Relaxed surfaces of K2Ba2Te3 (I213)

Miller indices refer to the conventional cell with roughly a = 10.4 Å. A slab's termination, or an adsorbate's site, needn't be the most stable one. Unless it was free, the lattice is the bulk crystal's, which may come from another functional.

A (211) slab (12 Ba, 12 K and 18 Te atoms), relaxed in r2SCAN+rVV10 with the first 16 atoms held:
42
Lattice="8.9664 0 0 0 14.642 0 0 0 28.395" pbc="T T F"
K 1.026 12.13 12.041
Ba 5.569 9.981 12.127
K 2.901 3.661 12.704
Ba 7.203 3.661 12.704
Te 5.317 6.513 13.171
Te 0.66 1.022 13.294
Ba 2.58 8.321 14.24
Te 8.306 9.96 14.228
K 7.003 13.494 14.155
Te 3.649 11.79 14.351
Te 0.66 5.491 14.695
Te 5.317 1.83 14.941
Ba 2.58 0 15.973
K 7.003 7.321 16.144
K 4.014 4.809 16.268
Ba 8.558 2.66 16.354
Ba 2.824 2.384 8.176
Ba 4.29 11.182 8.636
K 8.854 10.97 8.67
Te 1.994 13.834 8.676
Te 6.496 8.63 9.006
K 4.106 6.301 9.909
Te 0.736 4.235 9.959
Ba 8.315 0.947 10.076
Te 5.352 2.777 10.057
Te 6.549 12.812 10.545
Te 2.332 9.272 10.638
Ba 8.568 7.279 11.422
K 3.93 0.02 11.85
K 5.835 10.917 16.833
Ba 1.302 10.898 17.277
Te 3.577 8.18 17.494
Te 8.236 13.873 17.582
Ba 5.388 1.312 18.394
Te 2.332 2.759 18.35
K 0.914 6.089 18.422
Te 6.781 4.437 18.684
Te 3.722 12.947 18.923
Te 8.048 9.102 19.222
Ba 5.524 7.173 19.9
K 1.273 0.23 20.136
K 6.722 12.03 20.145

A (321) slab (16 Ba, 16 K and 24 Te atoms), relaxed in r2SCAN+rVV10 with the first 27 atoms held:
56
Lattice="8.9664 0 0 -2.9888 22.366 0 0 0 28.4366" pbc="T T F"
Te 6.638 10.208 12.018
Ba -0.408 13.073 12.106
Ba -0.408 4.574 12.235
Te 5.317 14.684 12.404
K 2.901 0.799 12.485
Ba 7.203 0.799 12.485
Te -2.329 20.462 12.565
Te 0.66 16.458 12.871
K 4.014 18.169 13
Ba 5.569 7.115 13.112
K 1.026 9.241 13.434
Te 5.317 3.511 13.482
K 4.014 11.731 13.786
Te 2.329 20.945 14.335
Te 0.66 2.22 14.785
Ba 2.58 5.085 14.874
Ba -0.408 18.953 15.002
Te -0.66 6.697 15.171
Te 0.66 12.474 15.332
Ba -1.764 15.177 15.252
K 2.901 15.177 15.252
Te 3.649 8.471 15.638
K 7.003 10.181 15.767
Ba 5.569 21.493 15.879
K 4.014 1.253 16.201
Te 5.317 17.889 16.249
K 7.003 3.743 16.554
K 7.063 3.178 8.321
Te 3.921 18.124 9.362
Ba 5.313 21.219 9.36
Te 5.356 0.451 9.666
Te 6.461 6.259 9.803
K -0.089 8.686 9.869
Ba 4.298 8.995 9.914
Te 0.616 2.038 10.162
K 3.772 3.79 10.285
Te 2.09 11.613 10.403
Ba 2.859 15.146 10.368
K -2.082 17.313 10.891
K 1.265 19.823 10.981
Te 2.344 6.735 11.586
Te 5.291 13.032 17.065
Ba 2.718 10.978 17.547
Te 0.548 16.448 17.637
Ba 2.432 19.55 17.633
Te -0.615 21.092 17.822
Te 3.584 4.404 18.081
K 5.943 7.089 18.118
Ba 1.072 6.887 18.191
Te 6.732 0.287 18.508
Ba -0.681 13.21 18.472
K 0.907 2.013 18.579
Te -0.095 9.963 19.082
K -1.908 18.291 19.085
Te 8.018 4.801 19.782
Ba 5.543 2.81 20.22

A (100) slab (8 Ba, 8 K and 12 Te atoms), relaxed in r2SCAN+rVV10 with the first 11 atoms held:
28
Lattice="10.3535 0 0 0 10.3535 0 0 0 26.1535" pbc="T T F"
Te 3.732 0 11.196
Te 6.622 5.177 11.196
K 6.953 1.776 12.008
K 3.4 3.4 12.008
Te 0 2.588 12.339
Ba 9.646 5.884 13.077
Ba 0.707 9.646 13.077
Te 2.588 6.622 13.784
Te 7.765 8.908 13.784
Ba 5.884 5.884 14.491
Ba 4.469 9.646 14.491
Te 8.119 1.402 8.454
Te 2.242 3.81 8.453
Ba 5.17 2.578 8.912
Ba 0.896 0.698 9.281
Ba 9.47 4.503 9.301
Te 0.004 7.79 10.162
K 3.265 6.857 10.294
K 7.092 8.696 10.303
Te 5.006 2.577 15.314
K 1.597 3.443 15.362
K 8.461 1.889 15.563
Te 9.065 5.192 16.299
Te 1.123 0.107 16.451
K 1.8 7.098 17.064
K 8.426 8.398 17.124
Te 5.064 8.251 17.555
Ba 3.885 0.884 18.037

A (211) slab (24 Ba, 24 K and 36 Te atoms), relaxed in r2SCAN+rVV10 with the first 32 atoms held:
84
Lattice="14.642 0 0 0 17.9327 0 0 0 28.4804" pbc="T T F"
K 12.13 7.941 12.127
K 12.13 16.907 12.127
Ba 9.981 3.397 12.212
Ba 9.981 12.364 12.212
Ba 3.661 1.764 12.79
K 3.661 6.066 12.79
Ba 3.661 10.73 12.79
K 3.661 15.032 12.79
Te 6.513 3.649 13.256
Te 6.513 12.615 13.256
Te 1.022 8.306 13.38
Te 1.022 17.273 13.38
K 13.494 1.963 14.24
K 13.494 10.929 14.24
Te 9.96 0.66 14.313
Ba 8.321 6.386 14.326
Te 9.96 9.626 14.313
Ba 8.321 15.352 14.326
Te 11.79 5.317 14.436
Te 11.79 14.284 14.436
Te 5.491 8.306 14.78
Te 5.491 17.273 14.78
Te 1.83 3.649 15.026
Te 1.83 12.615 15.026
Ba 0 6.386 16.058
Ba 0 15.352 16.058
K 7.321 1.963 16.229
K 7.321 10.929 16.229
Ba 2.66 0.408 16.439
K 4.809 4.952 16.354
Ba 2.66 9.375 16.439
K 4.809 13.918 16.354
K 5.328 1.72 8.122
Ba 2.28 15.02 8.234
Ba 2.368 6.201 8.255
Ba 11.156 4.709 8.7
Te 13.819 6.952 8.747
Ba 11.138 13.644 8.72
Te 13.783 15.975 8.703
K 10.892 0.127 8.76
K 10.963 9.102 8.756
Te 8.481 2.491 9.048
Te 8.606 11.43 9.081
Te 2.918 3.49 9.904
Te 4.251 8.213 10.029
K 6.291 13.795 10
Te 4.238 17.117 9.97
K 6.331 5.112 10.125
Te 2.758 12.559 10.129
Ba 0.894 0.593 10.195
Ba 0.928 9.601 10.208
Te 12.785 2.433 10.555
Te 12.809 11.399 10.576
Te 9.307 6.647 10.698
Te 9.239 15.636 10.686
Ba 7.324 9.403 11.636
Ba 7.362 0.384 11.798
K 0.01 5.028 11.975
K 0.004 13.955 12.029
K 10.932 3.147 16.95
K 11.065 12.038 17.299
Ba 10.911 7.714 17.437
Ba 10.916 16.583 17.437
Te 8.167 5.36 17.522
Te 13.919 9.64 17.463
Te 8.167 14.362 17.545
Te 13.89 0.777 17.62
Te 2.722 6.64 18.44
Te 2.751 15.592 18.373
Ba 1.313 3.596 18.528
K 6.061 8.06 18.547
Ba 1.197 12.502 18.542
K 6.084 16.991 18.595
Te 4.456 2.188 18.724
Te 4.412 11.195 18.736
Te 12.954 5.231 18.997
Te 12.997 14.33 18.966
Te 9.017 9.807 19.224
Te 9.1 0.94 19.282
Ba 7.181 3.465 19.976
Ba 7.229 12.343 19.981
K 12.041 2.228 20.243
K 0.097 7.84 20.186
K 0.285 16.71 20.207

A (312) slab (16 Ba, 16 K and 24 Te atoms), relaxed in r2SCAN+rVV10 with the first 27 atoms held:
56
Lattice="8.9664 0 0 2.9888 22.366 0 0 0 28.5483" pbc="T T F"
K 7.003 16.321 11.995
Te 5.317 19.394 12.204
K 4.014 2.647 12.347
Te 5.317 9.279 12.348
K 2.901 6.39 12.429
Ba 7.203 6.39 12.429
Te 3.649 14.684 12.509
Te 8.306 12.864 12.734
K 1.026 0.203 12.944
Ba 2.58 11.257 13.056
Ba 8.558 20.476 13.434
Te 0.66 3.911 13.507
Ba 2.58 17.792 13.563
Te 9.626 8.564 14.037
K 7.003 1.942 14.762
Te 5.317 5.016 14.971
K 7.003 10.635 15.114
Te 8.306 17.267 15.115
K 5.889 14.378 15.196
Ba 10.192 14.378 15.196
Te 3.649 0.306 15.276
Te 11.295 20.852 15.501
K 4.014 8.191 15.711
Ba 5.569 19.245 15.823
Ba 8.558 6.098 16.201
Ba 2.58 3.413 16.33
Te 3.649 11.899 16.274
Ba 2.768 4.165 8.301
K 3.821 8.265 9.334
Te 1.957 1.142 9.364
Te 2.419 11.365 9.525
Te 9.65 6.464 9.605
Ba 7.217 20.808 9.808
K 2.85 20.606 9.93
Te 5.343 5.045 9.96
K 10.221 14.671 10.198
Ba 8.296 3.161 10.417
Te 9.442 18.288 10.551
Ba 8.754 9.682 10.916
Ba 5.398 12.455 10.864
Te 6.517 0.488 11.234
Te 3.615 16.54 16.569
Te 8.087 13.075 17.64
K 9.941 9.958 17.683
K 10.017 18.546 17.768
Te 8.286 2.93 17.87
K 5.869 0.158 18.049
Te 6.777 8.346 18.032
Te 2.339 6.569 18.108
Ba 1.651 0.02 18.195
K 6.613 16.329 18.39
Ba 5.436 5.117 18.551
Ba 5.629 11.32 18.8
Te 6.751 19.796 18.896
Te 3.694 2.386 19.454
K 1.148 4.353 20.342

A (431) slab (24 Ba, 24 K and 36 Te atoms), relaxed in r2SCAN+rVV10 with the first 36 atoms held:
84
Lattice="8.9664 0 0 2.9888 30.4798 0 0 0 28.5599" pbc="T T F"
K 7.003 15.941 11.961
Te 6.638 23.18 12.055
Te 3.649 27.195 12.114
K 9.992 24.871 12.339
K 5.889 29.894 12.279
Ba 10.192 29.894 12.279
Ba 8.558 3.197 12.374
K 9.992 18.389 12.538
Te 6.638 8.826 12.669
Ba 8.558 11.672 13.017
Te 5.317 2.025 13.519
Ba 5.569 5.647 13.478
Te 5.317 13.249 13.46
Te 8.306 27.515 13.921
K 1.026 7.735 13.991
Te 9.626 14.974 14.086
Te 6.638 18.989 14.145
Ba 4.214 21.688 14.31
K 8.878 21.688 14.31
K 4.014 16.665 14.37
Ba 5.569 25.47 14.404
K 4.014 10.183 14.568
Te 0.66 0.62 14.699
Ba 2.58 3.466 15.048
Te 8.306 5.043 15.49
Te 11.295 24.298 15.549
Ba 11.547 27.92 15.508
Te 2.329 19.309 15.951
K 7.003 30.008 16.022
Te 3.649 6.768 16.116
Te 9.626 10.783 16.175
K 2.901 13.481 16.34
Ba 7.203 13.481 16.34
K 7.003 8.459 16.4
Ba 8.558 17.264 16.435
K 7.003 1.977 16.599
Te 6.742 9.21 8.102
K 9.766 11.117 8.143
Te 3.432 13.545 8.066
K 7.107 2.107 8.281
K 5.888 15.815 8.354
Ba 10.285 16.098 8.499
Te 9.907 25.095 8.76
Ba 11.279 28.23 8.959
Te 8.016 18.654 9.266
Te 8.343 29.743 9.448
Ba 8.835 22.055 9.525
Te 8.331 13.714 9.916
Ba 5.544 11.565 9.978
Te 0.611 0.764 10.078
Ba 4.575 7.571 10.082
Te 6.522 4.815 10.224
K 8.815 7.442 10.226
K 3.908 24.21 10.162
K 3.759 2.565 10.371
K 7.231 26.689 10.441
Te 3.643 16.975 10.845
Ba 5.375 19.78 11.002
Te 2.324 10.192 11.358
Ba 2.6 13.711 11.421
Te 2.348 21.485 11.608
Te 2.358 5.315 11.987
Te 6.615 22.926 16.802
Ba 8.385 26.066 17.058
Ba 5.706 19.676 17.389
Te 5.343 27.411 17.423
Te 5.288 16.229 17.656
K 9.733 21.776 17.826
Te 5.27 11.271 18.049
Te 3.601 2.49 18.21
Ba 2.738 9.079 18.233
Te 9.779 28.87 18.286
K 0.923 0.157 18.436
K 5.952 5.155 18.4
Ba 1.089 4.964 18.471
K 4.139 24.595 18.455
Te 9.511 14.497 18.855
Ba 2.356 17.255 18.978
Ba 8.296 11.138 19.352
Te 8.457 19.086 19.458
Te 8.909 7.921 19.728
Te 8.039 2.768 19.936
Ba 5.565 0.774 20.202
K 7.112 16.157 20.481

A (510) slab (24 Ba, 24 K and 36 Te atoms), relaxed in r2SCAN+rVV10 with the first 33 atoms held:
84
Lattice="10.3535 0 0 -5.1767 26.3963 0 0 0 27.9009" pbc="T T F"
K 3.4 11.108 11.879
Te -3.732 20.812 12.008
Ba -4.469 24.183 11.961
K 8.577 4.121 12.138
Ba 5.884 17.442 12.056
Ba -0.707 18.829 12.333
K 1.776 14.592 12.576
Te 0 11.274 12.74
Te 2.588 17.991 12.918
Te -1.445 25.889 13.023
Te 7.765 7.39 13.129
Te 5.177 14.107 13.307
K 6.953 10.789 13.471
Ba 4.469 6.552 13.714
K 3.4 21.26 13.909
Te 1.445 4.569 14.039
Ba 0.707 7.939 13.991
Ba 0.707 1.198 14.086
K -1.776 14.273 14.168
Ba 4.469 2.585 14.363
K 1.776 24.744 14.606
Te 0 21.426 14.771
Te 7.765 1.747 14.948
Te 3.732 9.645 15.054
Te -2.588 17.542 15.16
Te 5.177 24.26 15.337
K -3.4 20.942 15.502
Ba 4.469 16.704 15.744
K 8.577 5.016 15.94
Ba 0.707 18.091 16.022
Ba 0.707 11.351 16.116
Te 1.445 14.721 16.069
K -1.776 24.426 16.198
Te 6.541 0.059 7.453
Ba 0.299 23.306 7.952
K 3.733 10.231 8.118
Ba 4.364 25.253 8.403
Ba 7.637 2.968 8.596
K -3.152 19.981 8.619
Te 9.033 5.913 8.839
Te 4.968 17.353 8.804
Te -2.853 23.912 8.853
Te 2.425 13.122 9.11
K 1.595 16.799 9.19
Te 0.156 20.271 9.3
Te 6.876 10.618 9.572
K 3.431 0.749 9.682
Ba -0.75 12.814 9.842
Ba 5.556 14.191 9.849
Ba 6.092 7.149 10.088
K 3.446 20.164 10.225
Ba -0.583 8.774 10.383
K 1.731 4.607 10.45
Te -0.162 1.358 10.559
Te 2.769 7.89 10.756
Te -1.525 15.79 10.846
Te 2.613 23.601 10.814
Te 5.269 3.757 10.994
K 6.859 0.454 11.571
Ba -0.733 22.702 11.738
K 6.898 8.401 16.481
Te 5.09 5.268 16.738
Ba 4.5 12.758 16.94
Te 7.811 11.694 17.08
Te 3.631 19.861 17.129
Te 2.752 1.249 17.155
Te -0.08 7.859 17.266
K 1.641 4.543 17.647
Ba 9.743 0.463 17.799
K -1.736 15.214 17.96
Ba 6.104 2.258 18.071
K 3.197 8.314 18.169
Ba 0.403 21.331 18.321
Ba 4.426 22.776 18.265
Te 1.668 24.925 18.415
Te 5.344 15.459 18.704
K -3.599 18.679 18.919
Te -2.734 22.439 18.919
Te 9.031 3.356 19.078
Te -0.176 18.179 19.241
Te 2.118 11.469 19.267
Ba -0.834 10.16 19.539
K 2.082 15.421 19.547
K -1.429 25.366 19.875

A (510) slab (36 Ba, 36 K and 54 Te atoms), relaxed in r2SCAN+rVV10 with the first 32 atoms held:
126
Lattice="10.3535 0 0 -5.1767 26.3963 0 0 0 33.9924" pbc="T T F"
Te 0 21.426 14.771
Te 7.765 1.747 14.948
Te 3.732 9.645 15.054
Te -2.588 17.542 15.16
Te 5.177 24.26 15.337
K -3.4 20.942 15.502
Ba 4.469 16.704 15.744
K 8.577 5.016 15.94
Ba 0.707 18.091 16.022
Ba 0.707 11.351 16.116
Te 1.445 14.721 16.069
K -1.776 24.426 16.198
Ba 4.469 12.738 16.394
K 6.953 8.5 16.637
Te 5.177 5.182 16.801
Te 7.765 11.899 16.979
Te 3.732 19.797 17.084
Te 2.588 1.299 17.19
Te 0 8.016 17.368
K 1.776 4.698 17.532
Ba 9.646 0.46 17.775
K -1.776 15.169 17.97
Ba 5.884 1.848 18.052
Ba 0.707 21.503 18.147
Te 1.445 24.873 18.1
K 3.4 8.182 18.229
Ba 4.469 22.89 18.424
K -3.4 18.653 18.667
Te 5.177 15.334 18.832
Te -2.588 22.052 19.009
Te 8.908 3.553 19.115
Te 2.588 11.451 19.221
Te 6.505 0.066 7.518
Ba 0.28 23.298 7.975
K 3.734 10.219 8.169
Ba 4.348 25.269 8.434
K -3.188 20.03 8.643
Ba 7.659 2.967 8.678
Te 9.065 5.921 8.811
Te 4.944 17.367 8.842
Te -2.892 23.863 8.854
Te 2.425 13.129 9.129
K 1.56 16.791 9.148
Te 0.129 20.232 9.322
Te 6.909 10.63 9.534
K 3.405 0.732 9.651
Ba 5.575 14.182 9.728
Ba -0.738 12.787 9.88
Ba 6.122 7.143 10.062
K 3.415 20.171 10.247
K 1.778 4.627 10.395
Ba -0.54 8.748 10.391
Te -0.167 1.373 10.572
Te 2.816 7.926 10.8
Te 2.583 23.573 10.807
Te -1.566 15.759 10.863
Te 5.315 3.802 11.061
K 6.869 0.446 11.628
Ba -0.744 22.692 11.741
K 3.367 11.164 11.955
Te -3.746 20.786 12.038
Ba -4.531 24.066 11.993
Ba 5.823 17.398 12.096
K 8.67 4.203 12.292
Ba -0.716 18.755 12.342
K 1.786 14.623 12.595
Te -0.026 11.247 12.779
Te 2.542 17.962 12.948
Te -1.51 25.886 12.915
Te 7.802 7.449 13.061
Te 5.172 14.035 13.196
K 6.917 10.844 13.392
Ba 4.507 6.585 13.741
Te 1.51 4.585 13.922
K 3.39 21.182 13.974
Ba 0.714 1.173 14.099
Ba 0.758 7.952 14.089
K -1.801 14.306 14.191
Ba 4.466 2.582 14.374
K 1.767 24.688 14.722
Te 0.011 18.126 19.396
K 1.749 14.923 19.624
Ba -0.727 10.644 19.853
Te 6.614 8.601 20.116
Ba 5.877 12.011 20.14
K -1.819 25.286 20.053
Ba 5.912 5.259 20.236
K 3.383 18.335 20.309
Ba -0.708 6.674 20.559
Te 5.147 25.553 20.876
K 1.682 2.421 20.951
Te 2.593 5.792 21.079
Te 2.601 21.621 21.081
Te -1.404 13.733 21.167
Te 5.11 1.94 21.323
K 1.782 24.911 21.65
Ba -0.653 20.756 21.868
Te -3.672 18.799 22.147
Ba 5.85 22.118 22.121
K 8.499 2.016 22.212
K 3.397 9.04 22.246
Ba 5.996 15.502 22.173
K 1.784 12.473 22.547
Te -0.098 9.344 22.915
Ba -0.594 16.802 23.054
Te 2.718 15.796 23.159
Te -1.558 23.867 23.243
Te 7.942 5.245 23.317
Te 5.136 11.925 23.438
K 6.831 8.571 23.773
Ba 4.56 4.505 23.901
K 3.48 19.249 24.083
Ba 0.932 6.312 24.219
Ba 4.433 0.435 24.271
K -1.937 12.386 24.287
Ba -4.774 25.388 24.421
Te 1.691 2.54 24.603
Te 0.22 19.533 24.812
Te 7.604 0.054 24.994
K 1.548 22.765 25.175
Te 3.868 7.347 25.284
Te 4.972 22.212 25.319
Te -2.994 15.594 25.358
Ba 4.409 14.27 25.63
K -3.056 19.458 25.635
K 8.905 2.991 25.96
